Relaxed structures from a DFT study of F on O's site next to N on O's site in InGaZnO4 (P2/m)

They can include metastable forms and reference structures, such as a clean host or a free molecule. Learned potentials proposed many of the starting structures, and made any amorphous part.

A periodic cell (FGa24In24NO94Zn24), relaxed in DD-r2SCAN (24.7% exact exchange):
168
Lattice="-9.4467 3.2725 -8.5453 -1.9887 -9.8174 8.5453 -7.7065 6.545 8.5453" pbc="T T T"
O -11.372 4.882 -5.406
O -8.578 3.269 -5.286
In -7.588 1.638 -4.286
In -10.435 -0.007 -4.218
In -10.436 3.281 -4.217
O -6.618 0.002 -3.282
O -12.337 3.285 -3.257
O -9.494 -1.648 -3.137
O -9.491 1.64 -3.135
Zn -12.367 0.002 -1.277
Zn -6.693 0.021 -1.318
Zn -12.355 3.27 -1.283
Zn -6.663 3.278 -1.308
Zn -12.357 6.539 -1.317
Ga -9.5 -1.636 -1.209
Ga -9.498 1.642 -1.201
Ga -3.801 1.657 -1.237
Ga -9.494 4.91 -1.213
Ga -15.183 8.172 -1.233
O -10.403 -3.277 -1.02
O -10.399 0.002 -1.027
O -4.731 0.033 -1.028
O -10.396 3.277 -1.033
O -7.664 -1.632 -0.91
O -13.387 1.64 -0.92
O -7.67 1.649 -0.909
O -13.357 4.904 -0.91
O -3.688 -1.615 0.793
O -9.484 -4.919 0.924
O -9.487 -1.635 0.921
O -1.069 -0.039 0.922
O -9.487 1.641 0.927
O -3.775 1.643 0.913
O -15.201 4.925 0.913
O -9.486 4.903 0.932
O -15.195 8.162 0.904
O -12.473 -3.283 1.024
O -6.736 -3.273 1.028
O -12.468 -0.002 1.027
O -12.46 3.271 1.044
O -6.758 3.276 1.042
O -12.458 6.546 1.044
O -6.754 0.009 1.054
Ga -7.647 -4.911 1.221
Ga -13.377 -1.642 1.219
Ga -7.649 -1.638 1.221
Ga -13.378 1.638 1.22
Ga -13.374 4.915 1.217
Zn -10.507 -6.572 1.286
Zn -10.502 -3.281 1.294
Zn -4.748 -3.268 1.274
Zn -10.499 0.005 1.325
Zn -4.774 -0.008 1.283
Ga -7.658 1.645 1.263
Zn -10.496 3.273 1.345
Zn -16.29 6.546 1.3
Ga -1.893 -1.688 1.366
O -7.652 -4.908 3.15
O -13.371 -1.643 3.146
O -7.652 -1.647 3.144
O -13.387 1.633 3.141
O -13.378 4.909 3.149
O -1.948 -1.623 3.229
O -4.804 -0.03 3.25
O -7.669 1.657 3.19
O -7.667 4.897 3.188
O -13.377 8.187 3.151
O -10.544 -3.274 3.265
O -4.803 -3.254 3.251
O -10.536 0.013 3.291
O -16.269 3.277 3.263
O -10.525 3.273 3.317
O -4.838 3.268 3.282
O -16.273 6.548 3.293
O -10.535 6.532 3.297
In -6.708 -0.006 4.242
In -3.851 1.628 4.248
In -12.447 3.268 4.248
In -6.714 -6.542 4.265
In -9.572 -4.911 4.254
In -3.851 -4.904 4.262
In -12.428 -3.275 4.264
In -6.707 -3.273 4.253
In -15.29 -1.637 4.258
In -9.571 -1.641 4.265
In -3.864 -1.637 4.326
In -12.437 -0.004 4.26
In -15.296 1.637 4.257
In -6.714 3.272 4.341
In -15.295 4.91 4.259
In -9.573 4.908 4.328
In -12.441 6.55 4.254
In -9.578 1.637 4.366
O -8.609 -6.545 5.259
O -2.885 -6.542 5.271
O -14.314 -3.281 5.253
O -8.597 -3.281 5.257
O -2.891 -3.279 5.295
O -14.326 -0.001 5.256
O -8.577 -0.034 5.256
O -14.334 3.275 5.261
O -5.777 -8.179 5.385
O -11.478 -4.901 5.393
O -5.766 -4.901 5.38
O -11.488 -1.641 5.384
O -5.775 -1.646 5.39
O -17.207 1.641 5.387
O -11.549 1.638 5.371
O -5.742 1.592 5.367
O -8.605 3.292 5.357
O -11.545 4.91 5.4
Zn -2.922 -6.519 7.238
Zn -8.644 -3.287 7.228
Zn -14.355 -0.004 7.227
Zn -8.633 -0.044 7.237
Zn -14.382 3.266 7.228
Zn -8.559 6.685 7.243
Ga -5.777 -4.903 7.313
Ga -11.489 -1.646 7.316
Ga -5.775 -1.637 7.325
Ga -17.191 1.642 7.313
Ga -11.504 1.609 7.306
Ga -5.733 1.616 7.306
Ga -11.633 4.92 7.304
F -9.739 5.022 7.28
O -9.693 1.546 7.445
Zn -8.571 3.155 7.357
O -6.575 3.256 7.389
O -6.687 -6.531 7.506
O -12.389 -3.279 7.516
O -6.681 -3.273 7.519
O -18.076 -0.001 7.52
O -12.406 -0.022 7.514
O -6.666 -0.001 7.514
O -12.419 3.254 7.52
O -3.959 -8.149 7.613
O -9.655 -4.91 7.63
O -3.948 -4.903 7.632
O -9.66 -1.666 7.629
O -15.345 -1.64 7.62
O -15.369 1.632 7.625
O -11.452 1.63 9.438
N -8.739 3.315 9.361
O -5.763 -4.911 9.468
O -11.479 -1.642 9.473
O -5.764 -1.628 9.457
O -8.75 -3.275 9.6
O -14.454 0 9.579
O -8.758 0.016 9.563
Ga -3.933 -8.194 9.761
Ga -9.647 -4.909 9.802
Zn -6.78 -3.268 9.835
Ga -15.356 -1.639 9.762
Ga -9.646 -1.626 9.765
Zn -12.481 0.006 9.836
Zn -6.786 0.022 9.83
Ga -9.611 1.697 9.783
Zn -6.785 -6.54 9.857
Zn -12.486 -3.276 9.862
O -9.648 -1.63 11.701
O -9.64 1.655 11.723
O -6.812 -3.268 11.806
O -12.53 0.005 11.815
In -8.699 -3.269 12.799
In -11.562 -1.631 12.812
In -8.704 0.003 12.813
O -10.579 -3.252 13.834
O -7.739 -4.877 13.922

A periodic cell (FGa24In24NO94Zn24, charge +3, net moment 1 μB), relaxed in r2SCAN:
168
Lattice="-9.5138 3.2959 -8.5977 -2.0024 -9.8877 8.5977 -7.7605 6.5918 8.5977" pbc="T T T"
O -11.439 4.953 -5.382
O -8.648 3.358 -5.259
In -10.591 3.203 -4.437
In -10.519 -0.029 -4.318
In -7.652 1.659 -4.234
O -6.684 -0.002 -3.269
O -12.382 3.305 -3.305
O -9.563 -1.658 -3.202
O -9.594 1.664 -3.207
Zn -12.394 6.471 -1.365
Ga -9.567 -1.657 -1.257
Zn -12.456 -0.002 -1.329
Zn -6.696 -0.007 -1.273
Ga -9.548 1.594 -1.251
Zn -12.443 3.261 -1.325
Zn -6.658 3.256 -1.325
Ga -3.797 1.654 -1.185
Ga -15.456 8.257 -1.242
O -10.462 3.231 -1.091
O -10.5 -3.296 -1.006
O -10.477 -0.02 -1.048
O -4.72 0.016 -1.033
O -7.712 1.65 -0.954
O -7.732 -1.642 -0.921
O -13.479 1.647 -0.942
O -13.461 4.922 -0.941
Ga -9.478 4.716 -0.777
O -12.487 6.658 0.811
O -15.199 8.253 0.821
O -9.556 -1.654 0.935
O -3.81 -1.651 0.907
O -9.537 1.649 0.912
O -15.285 4.952 0.908
O -9.54 -4.952 0.986
O -6.788 -3.299 1.003
O -12.54 0.025 1.007
O -6.792 -0.003 1.034
O -3.785 1.646 0.951
O -12.517 3.308 1.001
O -1.025 -0.007 1.1
O -6.777 3.27 1.083
O -9.541 4.907 1.092
Ga -7.68 -4.951 1.166
O -12.564 -3.266 1.16
Ga -7.708 -1.657 1.225
Ga -1.956 -1.669 1.194
Ga -13.487 -1.606 1.167
Ga -13.465 1.66 1.201
Ga -13.439 4.949 1.204
Zn -10.561 -6.592 1.291
Zn -10.574 -3.293 1.27
Zn -4.82 -3.316 1.291
Zn -10.567 -0.007 1.293
Zn -4.818 -0.001 1.33
Ga -7.7 1.634 1.271
Zn -16.315 6.597 1.284
Zn -10.606 3.181 1.449
O -7.598 -4.989 3.109
O -1.99 -1.708 3.134
O -13.558 -1.517 3.119
O -13.474 1.709 3.145
O -13.423 5.015 3.132
O -7.702 -1.663 3.169
O -7.712 1.648 3.203
O -16.379 3.323 3.242
O -7.701 4.943 3.244
O -13.448 8.227 3.224
O -10.622 -3.337 3.297
O -4.853 -3.296 3.269
O -10.601 0.033 3.266
O -4.844 0.012 3.307
O -4.852 3.319 3.318
O -16.36 6.649 3.259
O -10.608 3.306 3.365
O -10.643 6.576 3.372
In -9.486 -4.93 4.11
In -12.593 -3.135 4.05
In -3.876 -4.948 4.24
In -12.525 0.083 4.247
In -6.708 -6.595 4.346
In -6.729 -3.289 4.297
In -3.897 -1.66 4.307
In -15.442 -1.59 4.314
In -9.632 -1.637 4.267
In -6.757 -0.004 4.298
In -15.407 1.685 4.26
In -3.885 1.667 4.324
In -12.526 3.326 4.318
In -6.755 3.283 4.334
In -15.399 4.968 4.25
In -9.631 1.638 4.35
In -9.634 4.936 4.391
In -12.52 6.587 4.425
O -8.661 -6.552 5.276
O -2.899 -6.578 5.276
O -8.665 -3.336 5.264
O -2.904 -3.309 5.293
O -14.431 -3.218 5.309
O -11.58 -1.549 5.317
O -8.653 -0.023 5.315
O -14.432 0.052 5.308
O -14.434 3.332 5.285
O -5.781 -4.945 5.419
O -5.808 -1.644 5.425
O -5.798 1.648 5.447
O -17.346 1.673 5.403
O -11.58 1.67 5.431
O -8.647 3.288 5.353
O -5.783 -8.228 5.462
O -11.571 4.938 5.475
O -11.929 -4.195 5.851
N -12.235 -3.601 7.043
Zn -2.943 -6.573 7.237
Ga -11.537 -1.635 7.221
Zn -8.709 -3.348 7.252
Zn -8.695 -0.021 7.289
Zn -14.376 0.153 7.25
Ga -17.349 1.671 7.326
Zn -14.46 3.334 7.27
Zn -8.718 3.285 7.324
Zn -8.729 6.618 7.298
Ga -5.817 -4.941 7.368
Ga -5.819 -1.656 7.366
F -15.5 -1.645 7.399
Ga -5.813 1.635 7.376
Ga -11.561 1.659 7.362
Ga -11.582 4.945 7.415
O -6.743 -3.299 7.536
O -6.718 -6.597 7.559
O -9.718 -1.689 7.618
O -18.267 0.037 7.604
O -12.45 -0.017 7.552
O -6.725 -0.002 7.583
O -12.494 3.288 7.574
O -6.728 3.291 7.591
O -3.939 -8.206 7.725
O -9.678 -5.018 7.702
O -3.958 -4.953 7.689
O -9.72 1.629 7.668
O -15.509 1.678 7.663
O -9.715 4.963 7.69
O -11.617 -1.8 9.359
O -5.827 -4.936 9.49
O -5.798 -1.654 9.502
O -14.563 -0.066 9.47
O -11.567 1.613 9.507
O -8.804 -3.322 9.622
O -8.826 -0.044 9.592
O -8.783 3.281 9.599
Ga -3.936 -8.23 9.822
Ga -9.746 -1.691 9.768
Zn -12.557 -0.065 9.843
Ga -9.711 1.626 9.794
Zn -6.801 -6.592 9.932
Zn -6.824 -3.287 9.894
Zn -6.831 -0.006 9.86
Ga -9.622 -4.969 9.955
Ga -15.421 -1.647 9.973
Zn -12.592 -3.311 10.078
O -9.768 -1.659 11.717
O -9.708 1.643 11.731
O -12.62 -0.041 11.827
O -6.89 -3.265 11.88
In -8.77 0.002 12.833
In -8.78 -3.264 12.891
In -11.639 -1.64 12.911
O -10.662 -3.273 13.93
O -7.844 -4.912 14.056

A periodic cell (FGa24In24NO94Zn24, charge +1, net moment 1 μB), relaxed in r2SCAN:
168
Lattice="-9.5138 3.2959 -8.5977 -2.0024 -9.8877 8.5977 -7.7605 6.5918 8.5977" pbc="T T T"
O -11.496 4.976 -5.406
O -8.615 3.293 -5.313
In -10.517 -0.002 -4.301
In -7.642 1.647 -4.287
In -10.517 3.289 -4.303
O -6.667 0.004 -3.269
O -12.433 3.317 -3.309
O -9.577 -1.649 -3.167
O -9.572 1.649 -3.172
Zn -12.461 -0.001 -1.311
Zn -6.706 -0.001 -1.29
Zn -12.458 3.306 -1.316
Zn -6.695 3.291 -1.31
Ga -9.562 4.928 -1.268
Ga -15.321 8.236 -1.251
Ga -9.57 -1.646 -1.229
Ga -9.571 1.646 -1.228
Ga -3.812 1.651 -1.223
O -10.48 3.293 -1.051
Zn -12.437 6.59 -1.082
O -10.485 -3.303 -1.017
O -10.489 0.002 -1.025
O -4.719 0.002 -1.02
O -13.477 4.955 -0.955
O -7.72 -1.656 -0.933
O -13.469 1.651 -0.93
O -7.723 1.655 -0.918
O -9.545 -4.965 0.905
O -3.792 -1.663 0.916
O -9.553 -1.636 0.91
O -3.807 1.646 0.95
O -9.563 1.661 0.926
O -15.31 4.95 0.917
O -9.578 4.973 0.93
O -15.31 8.234 0.92
O -6.795 -3.303 1.018
O -6.805 0 1.016
O -12.557 3.305 1.027
O -12.551 -3.293 1.076
O -12.564 -0.003 1.051
O -1.04 0.011 1.054
O -6.794 3.303 1.053
O -12.556 6.589 1.067
Ga -7.7 -4.954 1.218
Zn -10.554 -3.302 1.245
Ga -7.707 -1.653 1.219
Ga -13.477 -1.648 1.21
Ga -1.945 -1.648 1.229
Ga -13.469 1.652 1.225
Ga -7.712 1.651 1.225
Zn -10.575 -6.599 1.302
Zn -4.818 -3.309 1.3
Zn -10.579 0.006 1.296
Zn -4.829 -0.021 1.269
Zn -10.581 3.307 1.306
Ga -13.481 4.929 1.275
Zn -16.332 6.591 1.315
O -7.696 -4.954 3.162
O -10.543 -3.301 3.229
O -13.499 -1.68 3.188
O -7.704 -1.654 3.162
O -1.957 -1.645 3.174
O -7.7 1.65 3.169
O -13.475 1.651 3.17
O -13.471 4.947 3.196
O -7.711 4.95 3.17
O -13.468 8.235 3.193
O -4.862 -3.307 3.281
O -4.884 -0.055 3.252
O -10.619 0 3.278
O -16.376 3.314 3.285
O -10.618 3.306 3.289
O -4.804 3.297 3.312
O -16.372 6.593 3.295
O -10.628 6.591 3.33
In -12.435 -3.296 4.158
In -15.442 -1.57 4.202
In -3.922 1.576 4.21
In -6.755 -6.593 4.304
In -9.615 -4.952 4.28
In -3.881 -4.948 4.284
In -6.759 -3.301 4.294
In -3.885 -1.669 4.298
In -9.62 -1.644 4.278
In -12.52 0.008 4.286
In -6.771 -0.011 4.295
In -15.403 1.671 4.297
In -9.639 1.652 4.286
In -12.516 3.296 4.31
In -6.76 3.299 4.292
In -15.404 4.948 4.321
In -9.638 4.94 4.32
In -12.525 6.59 4.342
O -8.659 -6.592 5.31
O -2.903 -6.586 5.308
F -14.415 -3.294 5.319
O -8.664 -3.298 5.306
O -2.907 -3.304 5.309
O -14.436 -0.022 5.282
O -8.666 0.003 5.3
O -14.42 3.295 5.314
O -8.655 3.292 5.308
O -5.809 -8.232 5.442
O -11.58 -4.921 5.368
O -5.807 -4.945 5.428
O -11.583 -1.673 5.363
O -5.81 -1.652 5.423
O -11.566 1.644 5.417
O -5.785 1.648 5.393
O -17.333 1.654 5.42
O -11.566 4.94 5.442
Zn -2.942 -6.587 7.277
Zn -8.722 -3.294 7.287
Ga -11.565 -1.632 7.325
Zn -14.457 -0.017 7.275
Zn -8.697 0.013 7.285
Ga -5.805 1.655 7.349
Zn -14.458 3.288 7.295
Zn -8.697 3.301 7.293
Zn -8.699 6.598 7.295
Ga -5.819 -4.938 7.36
Ga -5.809 -1.639 7.365
Ga -17.323 1.637 7.361
Ga -11.566 1.651 7.362
Ga -11.564 4.938 7.381
N -12.504 -3.296 7.466
O -12.479 0.005 7.538
O -6.721 0.015 7.544
O -6.718 3.298 7.538
O -6.724 -6.587 7.586
O -6.731 -3.291 7.573
O -15.482 -1.664 7.641
O -18.241 -0.012 7.554
O -12.481 3.291 7.566
O -3.964 -8.229 7.694
O -9.726 -4.964 7.67
O -3.97 -4.949 7.693
O -9.727 -1.625 7.658
O -15.472 1.631 7.657
O -9.719 1.657 7.673
O -9.711 4.952 7.679
O -5.814 -4.931 9.549
O -11.583 -1.677 9.519
O -5.8 -1.626 9.502
O -11.56 1.633 9.518
O -8.818 -3.29 9.602
O -14.553 -0.016 9.617
O -8.8 -0.001 9.624
O -8.789 3.298 9.627
Ga -3.958 -8.234 9.811
Ga -9.722 -4.939 9.82
Ga -9.725 -1.644 9.814
Ga -9.71 1.65 9.819
Zn -6.825 -6.586 9.891
Zn -6.84 -3.268 9.856
Ga -15.482 -1.637 9.868
Zn -12.579 -0.01 9.899
Zn -6.827 0.012 9.902
Zn -12.576 -3.296 9.99
O -6.895 -3.234 11.843
O -9.731 -1.64 11.759
O -9.714 1.653 11.763
O -12.622 -0.009 11.882
In -8.781 -3.278 12.887
In -11.644 -1.641 12.909
In -8.766 0.006 12.882
O -10.666 -3.289 13.914
O -7.791 -4.936 13.988

A periodic cell (FGa24In24NO94Zn24), relaxed in r2SCAN:
168
Lattice="-9.5138 3.2959 -8.5977 -2.0024 -9.8877 8.5977 -7.7605 6.5918 8.5977" pbc="T T T"
O -11.452 4.916 -5.443
O -8.639 3.293 -5.327
In -7.642 1.649 -4.313
In -10.51 -0.008 -4.242
In -10.509 3.304 -4.244
O -6.665 0.002 -3.296
O -12.424 3.308 -3.272
O -9.56 -1.661 -3.153
O -9.557 1.651 -3.151
Zn -12.456 0.002 -1.283
Zn -6.743 0.022 -1.323
Zn -12.443 3.293 -1.289
Zn -6.711 3.302 -1.312
Zn -12.444 6.586 -1.322
Ga -9.569 -1.647 -1.213
Ga -9.566 1.654 -1.204
Ga -3.83 1.669 -1.239
Ga -9.562 4.945 -1.217
Ga -15.29 8.229 -1.238
O -10.482 -3.3 -1.02
O -10.478 0.003 -1.029
O -4.772 0.033 -1.027
O -10.475 3.301 -1.034
O -7.715 -1.643 -0.914
O -13.478 1.652 -0.923
O -7.721 1.661 -0.91
O -13.447 4.939 -0.913
O -3.714 -1.628 0.798
O -9.553 -4.955 0.927
O -9.557 -1.647 0.924
O -1.071 -0.041 0.919
O -9.558 1.653 0.932
O -3.805 1.654 0.916
O -9.556 4.939 0.935
O -15.313 4.963 0.915
O -15.306 8.216 0.907
O -12.555 -3.306 1.026
O -6.779 -3.296 1.029
O -12.55 -0.002 1.027
O -12.542 3.295 1.046
O -6.8 3.3 1.043
O -12.54 6.592 1.047
O -6.798 0.009 1.057
Ga -7.7 -4.946 1.226
Ga -13.47 -1.654 1.223
Ga -7.702 -1.65 1.226
Ga -13.471 1.65 1.224
Ga -13.468 4.95 1.221
Zn -10.579 -6.62 1.29
Zn -10.575 -3.305 1.299
Zn -4.782 -3.291 1.28
Zn -10.573 0.004 1.33
Zn -4.807 -0.009 1.287
Ga -7.711 1.658 1.266
Zn -10.57 3.298 1.35
Zn -16.412 6.592 1.306
Ga -1.903 -1.701 1.369
O -7.707 -4.944 3.167
O -13.466 -1.655 3.162
O -7.708 -1.659 3.162
O -1.959 -1.636 3.245
O -13.481 1.644 3.158
O -7.724 1.67 3.207
O -13.474 4.944 3.165
O -7.723 4.931 3.207
O -13.472 8.246 3.167
O -10.618 -3.297 3.279
O -4.837 -3.277 3.264
O -10.611 0.013 3.304
O -4.837 -0.031 3.262
O -16.382 3.3 3.276
O -10.599 3.298 3.33
O -4.872 3.291 3.296
O -16.388 6.594 3.306
O -10.608 6.578 3.311
In -6.761 -6.589 4.293
In -9.639 -4.946 4.28
In -3.877 -4.939 4.285
In -12.516 -3.299 4.289
In -6.754 -3.297 4.28
In -9.639 -1.653 4.292
In -15.397 -1.649 4.283
In -12.524 -0.005 4.288
In -6.755 -0.006 4.266
In -15.404 1.649 4.284
In -3.877 1.639 4.272
In -12.534 3.292 4.274
In -15.403 4.945 4.286
In -12.529 6.597 4.279
In -3.89 -1.649 4.351
In -9.645 1.649 4.386
In -6.76 3.295 4.37
In -9.641 4.943 4.359
O -8.67 -6.592 5.299
O -2.905 -6.588 5.309
O -14.415 -3.305 5.292
O -8.658 -3.305 5.297
O -2.912 -3.303 5.334
O -14.426 -0.001 5.295
O -8.638 -0.033 5.296
O -14.434 3.298 5.3
O -5.818 -8.239 5.422
O -11.558 -4.936 5.429
O -5.805 -4.937 5.417
O -11.568 -1.653 5.421
O -5.816 -1.657 5.426
O -11.627 1.65 5.408
O -5.78 1.601 5.402
O -17.328 1.654 5.423
O -8.668 3.313 5.4
O -11.629 4.945 5.434
Zn -2.942 -6.564 7.284
Zn -8.705 -3.311 7.276
Zn -14.457 -0.005 7.275
Zn -8.694 -0.045 7.284
Zn -14.484 3.291 7.276
F -9.806 5.063 7.322
Zn -8.615 6.74 7.29
Ga -5.819 -4.938 7.362
Ga -11.571 -1.658 7.366
Ga -5.816 -1.649 7.373
Ga -11.586 1.62 7.355
Ga -5.774 1.628 7.354
Ga -17.312 1.655 7.361
Zn -8.633 3.179 7.4
O -6.625 3.278 7.43
Ga -11.718 4.955 7.351
O -9.759 1.554 7.51
O -6.74 -6.578 7.557
O -12.481 -3.303 7.568
O -6.733 -3.296 7.571
O -18.205 -0.002 7.573
O -12.499 -0.022 7.565
O -6.718 0 7.566
O -12.512 3.277 7.573
O -3.984 -8.204 7.663
O -9.721 -4.945 7.68
O -3.973 -4.938 7.681
O -15.45 -1.653 7.67
O -9.724 -1.678 7.679
O -15.473 1.643 7.673
N -8.794 3.34 9.406
O -5.806 -4.947 9.523
O -11.562 -1.653 9.527
O -5.807 -1.64 9.513
O -11.538 1.642 9.497
O -14.551 0 9.632
O -8.812 0.015 9.619
O -8.806 -3.299 9.655
Ga -3.959 -8.253 9.816
Ga -15.464 -1.652 9.819
Ga -9.712 -1.638 9.822
Ga -9.677 1.709 9.829
Zn -6.832 -6.587 9.915
Ga -9.714 -4.944 9.86
Zn -12.573 -3.299 9.92
Zn -6.826 -3.291 9.892
Zn -12.57 0.006 9.894
Zn -6.832 0.023 9.887
O -9.717 -1.642 11.77
O -9.707 1.669 11.787
O -6.858 -3.291 11.871
O -12.619 0.004 11.881
In -8.76 -3.292 12.876
In -11.643 -1.643 12.892
In -8.765 0.004 12.888
O -10.651 -3.274 13.926
O -7.791 -4.91 14.01
